Relaxed surfaces of Ca2CrWO6 (P21/c)

Miller indices refer to the conventional cell with roughly a = 5.4 Å, b = 5.5 Å, c = 9.4 Å, beta = 124.5°. A slab's termination, or an adsorbate's site, needn't be the most stable one. Unless it was free, the lattice is the bulk crystal's, which may come from another functional.

A (010) slab with OH added as an adsorbate (8 Ca, 4 Cr, 1 H, 25 O and 4 W atoms, net moment 1 μB), relaxed in r2SCAN+U with the first 12 atoms held:
42
Lattice="5.394 0 0 -0.0179 7.5734 0 0 0 26.6261" pbc="T T F"
O 1.086 4.343 6.462
O 3.818 3.536 6.927
W 0.021 3.782 7.746
Ca 2.712 5.425 7.712
O 0.461 1.942 7.794
Cr 0.079 0.028 8.14
O 4.941 5.684 8.177
Ca 2.759 2.007 8.269
O 1.909 7.301 8.722
O 1.516 4.048 9.106
O 4.227 0.461 9.535
O 4.229 3.462 9.576
Ca 5.36 5.508 10.468
O 2.158 1.826 10.581
W 2.645 7.554 10.61
Cr 2.635 3.752 10.716
O 3.041 5.693 10.761
Ca 5.258 1.92 10.977
O 0.991 7.22 11.762
O 1.034 4.06 11.864
O 3.716 0.261 12.294
O 3.709 3.425 12.345
Ca 2.539 5.735 13.166
O 0.346 1.907 13.369
Cr 5.322 7.541 13.44
W 5.304 3.757 13.489
O 4.87 5.612 13.565
Ca 2.69 1.759 13.717
O 1.539 4.165 14.577
O 1.528 7.238 14.575
O 4.215 0.27 15.065
O 4.258 3.463 15.195
O 2.191 1.888 15.971
Ca 0.002 5.741 15.952
Cr 2.566 3.808 16.077
O 3.092 5.695 16.373
W 2.661 7.565 16.389
Ca 5.373 1.771 16.533
O 1.068 7.344 17.216
O 0.947 3.962 17.264
O 3.731 0.564 17.683
H 1.167 4.268 18.149

A (010) slab with OH added as an adsorbate (8 Ca, 4 Cr, 1 H, 25 O and 4 W atoms, net moment 1 μB), relaxed in r2SCAN+U with the first 12 atoms held:
42
Lattice="5.394 0 0 -0.0179 7.5734 0 0 0 26.6261" pbc="T T F"
O 1.086 4.343 6.462
O 3.818 3.536 6.927
W 0.021 3.782 7.746
Ca 2.712 5.425 7.712
O 0.461 1.942 7.794
Cr 0.079 0.028 8.14
O 4.941 5.684 8.177
Ca 2.759 2.007 8.269
O 1.909 7.301 8.722
O 1.516 4.048 9.106
O 4.227 0.461 9.535
O 4.229 3.462 9.576
Ca 5.351 5.516 10.472
O 2.171 1.836 10.577
W 2.64 7.557 10.61
Cr 2.64 3.757 10.707
O 3.033 5.695 10.756
Ca 5.266 1.905 10.972
O 0.983 7.228 11.737
O 1.011 4.045 11.863
O 3.703 0.266 12.293
O 3.767 3.458 12.339
Ca 2.565 5.769 13.186
O 0.357 1.901 13.318
Cr 5.327 7.544 13.437
W 5.333 3.754 13.503
O 4.869 5.617 13.532
Ca 2.685 1.746 13.748
O 1.481 4.143 14.455
O 1.531 7.232 14.553
O 4.242 0.305 15.065
O 4.327 3.438 15.071
O 2.223 1.858 15.982
Ca 0.058 5.771 15.96
Cr 2.675 3.778 16.223
O 3.141 5.726 16.331
W 2.71 7.57 16.414
Ca 0.019 1.777 16.613
O 1.106 7.345 17.227
O 0.929 3.961 17.261
O 3.78 0.538 17.717
H 1.072 4.232 18.172

A (010) slab (8 Ca, 4 Cr, 24 O and 4 W atoms, net moment 2 μB), relaxed in r2SCAN+U with the first 12 atoms held:
40
Lattice="5.394 0 0 -0.0179 7.5734 0 0 0 26.6261" pbc="T T F"
O 1.086 4.343 6.462
O 3.818 3.536 6.927
W 0.021 3.782 7.746
Ca 2.712 5.425 7.712
O 0.461 1.942 7.794
Cr 0.079 0.028 8.14
O 4.941 5.684 8.177
Ca 2.759 2.007 8.269
O 1.909 7.301 8.722
O 1.516 4.048 9.106
O 4.227 0.461 9.535
O 4.229 3.462 9.576
Ca 5.353 5.497 10.47
O 2.168 1.823 10.592
W 2.645 7.549 10.594
Cr 2.642 3.748 10.729
O 3.029 5.689 10.749
Ca 5.254 1.942 10.992
O 0.989 4.025 11.847
O 0.993 7.216 11.751
O 3.722 0.251 12.274
O 3.681 3.433 12.409
Ca 2.547 5.742 13.142
O 0.339 1.902 13.378
Cr 5.319 7.535 13.406
W 5.353 3.764 13.544
O 4.844 5.611 13.553
Ca 2.654 1.701 13.66
O 1.541 4.239 14.557
O 1.519 7.247 14.559
O 4.224 0.271 15.033
O 4.644 3.539 15.434
Ca 0.047 5.805 15.872
O 2.249 1.897 15.952
Cr 2.771 3.811 15.988
O 3.14 5.733 16.332
Ca 0.02 1.647 16.442
W 2.706 7.57 16.388
O 1.109 7.329 17.21
O 3.786 0.556 17.675
